Relaxed structures: P6/mmm YGa2(10-11) on P-4m2 InGaP2(100) [zincblende (110)]

2 cells of YGa2(10-11) on 2 of InGaP2(100), with [1-210] along [010]; the film is strained by +4.4% and −4.3% in the plane and +0.5% along its normal. The learned potential PET-MAD placed the film on the substrate, for up to three pairs of terminations. DFT then relaxed up to 6 Å on each side of the interface, with the rest of the substrate held and the rest of the film rigid, and the same atoms of each slab alone.

The interface (32 Ga, 12 In, 24 P and 10 Y atoms), relaxed in r2SCAN+rVV10:
78
Lattice="3.9847 0 0 0 11.4185 0 0 0 50.4" pbc="T T F"
P 3.98 1.449 7.279
P 3.98 7.159 7.279
Ga 1.989 2.497 7.974
Ga 1.989 8.206 7.974
In 0.002 0.016 9.416
In 0.002 5.725 9.416
P 1.992 4.179 9.591
P 1.992 9.888 9.591
P 0.002 1.523 11.5
P 0.002 7.232 11.5
Ga 1.995 2.837 11.565
Ga 1.995 8.547 11.565
In 0 0 13.523
P 1.992 4.161 13.523
In 0 5.709 13.523
P 1.992 9.87 13.523
P 0 1.548 15.515
Ga 1.992 2.855 15.515
P 0 7.257 15.515
Ga 1.992 8.564 15.515
In 0 0 17.508
P 1.992 4.161 17.508
In 0 5.709 17.508
P 1.992 9.87 17.508
P 0 1.548 19.5
Ga 1.992 2.855 19.5
P 0 7.257 19.5
Ga 1.992 8.564 19.5
In 0 0 21.492
P 1.992 4.161 21.492
In 0 5.709 21.492
P 1.992 9.87 21.492
P 0 1.548 23.485
Ga 1.992 2.855 23.485
P 0 7.257 23.485
Ga 1.992 8.564 23.485
P 1.993 4.223 25.417
In 0.001 11.346 25.424
In 0.001 5.779 25.545
P 1.994 9.815 25.526
P 0.002 1.552 27.339
Ga 1.994 2.873 27.331
P 0.002 7.286 27.606
Ga 1.994 8.594 27.616
P 1.996 4.067 29.314
In 0.003 0.283 29.479
In 0.004 5.651 29.543
P 1.996 9.811 29.71
Ga 0.006 2.095 31.478
Ga 1.998 8.09 31.53
Y 1.998 4.288 31.982
Y 0.006 10.187 32.036
Ga 0.006 6.79 32.066
Ga 1.998 1.208 32.506
Ga 0.006 5.416 34.18
Ga 1.999 11.023 34.26
Y 1.998 7.695 34.556
Y 0.006 1.98 34.676
Ga 1.999 4.356 35.015
Ga 0.006 10.014 35.059
Ga 1.999 2.881 36.963
Ga 0.006 8.59 36.963
Y 0.006 5.211 37.352
Y 1.999 10.92 37.352
Ga 0.006 1.829 37.742
Ga 1.999 7.539 37.742
Ga 0.005 0.453 39.7
Ga 1.998 6.163 39.7
Y 2 2.807 40.03
Y 0.008 8.516 40.03
Ga 0.006 5.069 40.476
Ga 1.998 10.778 40.476
Ga 0.007 3.615 42.495
Ga 1.999 9.324 42.495
Y 0.005 0.272 42.72
Y 1.998 5.981 42.72
Ga 1.999 2.367 43.127
Ga 0.006 8.076 43.127

The strained slab of P6/mmm YGa2(10-11) alone (20 Ga and 10 Y atoms), relaxed in r2SCAN+rVV10:
30
Lattice="3.9847 0 0 0 11.4185 0 0 0 25.6" pbc="T T F"
Ga 0.012 2.392 6.993
Ga 2.004 8.101 6.993
Y 2.004 4.505 7.423
Y 0.012 10.214 7.422
Ga 2.004 1.221 7.699
Ga 0.012 6.931 7.7
Ga 0.012 5.355 9.613
Ga 2.004 11.065 9.613
Y 0.012 1.969 10.099
Y 2.004 7.678 10.099
Ga 2.004 4.408 10.516
Ga 0.011 10.118 10.516
Ga 2.004 2.916 12.411
Ga 0.012 8.626 12.411
Y 0.012 5.246 12.799
Y 2.004 10.955 12.799
Ga 0.012 1.865 13.189
Ga 2.004 7.574 13.189
Ga 0.011 0.488 15.147
Ga 2.003 6.198 15.147
Y 2.006 2.842 15.478
Y 0.013 8.551 15.478
Ga 0.011 5.104 15.924
Ga 2.003 10.813 15.924
Ga 0.012 3.65 17.943
Ga 2.005 9.359 17.943
Y 0.011 0.307 18.168
Y 2.003 6.017 18.168
Ga 2.004 2.402 18.575
Ga 0.012 8.111 18.575

The interface (32 Ga, 12 In, 24 P and 10 Y atoms), relaxed in r2SCAN+rVV10:
78
Lattice="3.9847 0 0 0 11.4185 0 0 0 50.4" pbc="T T F"
P 1.987 3.951 7.363
P 1.987 9.66 7.363
In 3.978 5.305 7.929
In 3.978 11.014 7.929
P 0.001 1.534 9.502
Ga 1.994 2.845 9.473
P 0.001 7.243 9.502
Ga 1.994 8.554 9.473
P 1.992 4.134 11.502
In 0.001 5.697 11.535
P 1.992 9.843 11.502
In 0.001 11.406 11.535
P 0 1.548 13.503
Ga 1.992 2.855 13.503
P 0 7.257 13.503
Ga 1.992 8.564 13.503
In 0 0 15.496
P 1.992 4.161 15.496
In 0 5.709 15.496
P 1.992 9.87 15.496
P 0 1.548 17.488
Ga 1.992 2.855 17.488
P 0 7.257 17.488
Ga 1.992 8.564 17.488
In 0 0 19.48
P 1.992 4.161 19.48
In 0 5.709 19.48
P 1.992 9.87 19.48
P 0 1.548 21.473
Ga 1.992 2.855 21.473
P 0 7.257 21.473
Ga 1.992 8.564 21.473
In 0 0 23.465
P 1.992 4.161 23.465
In 0 5.709 23.465
P 1.992 9.87 23.465
Ga 1.992 2.773 25.388
P 3.984 7.307 25.433
P 0 1.484 25.512
Ga 1.992 8.621 25.502
P 1.991 4.123 27.312
In 3.984 5.67 27.33
P 1.991 9.902 27.545
In 3.984 0.04 27.633
P 3.983 7.126 29.336
Ga 1.991 3.178 29.434
Ga 1.991 8.474 29.461
P 3.983 1.548 29.728
Ga 1.991 5.06 31.231
Ga 3.983 11.169 31.494
Ga 1.991 9.786 31.789
Y 1.991 1.855 31.953
Y 3.983 7.343 31.957
Ga 3.983 4.319 32.412
Ga 1.991 8.511 34.038
Ga 3.983 2.727 34.181
Y 3.983 10.763 34.471
Y 1.991 5.088 34.563
Ga 1.991 1.688 34.962
Ga 3.983 7.49 34.955
Ga 1.99 0.27 36.873
Ga 3.983 5.979 36.873
Y 3.983 2.6 37.261
Y 1.99 8.309 37.261
Ga 1.99 4.928 37.651
Ga 3.983 10.637 37.651
Ga 1.99 3.552 39.609
Ga 3.982 9.261 39.609
Y 1.992 0.196 39.94
Y 0 5.905 39.94
Ga 3.982 2.458 40.386
Ga 1.99 8.167 40.386
Ga 3.983 1.004 42.404
Ga 1.991 6.713 42.404
Y 1.989 3.37 42.629
Y 3.982 9.08 42.629
Ga 3.983 5.465 43.037
Ga 1.991 11.174 43.037
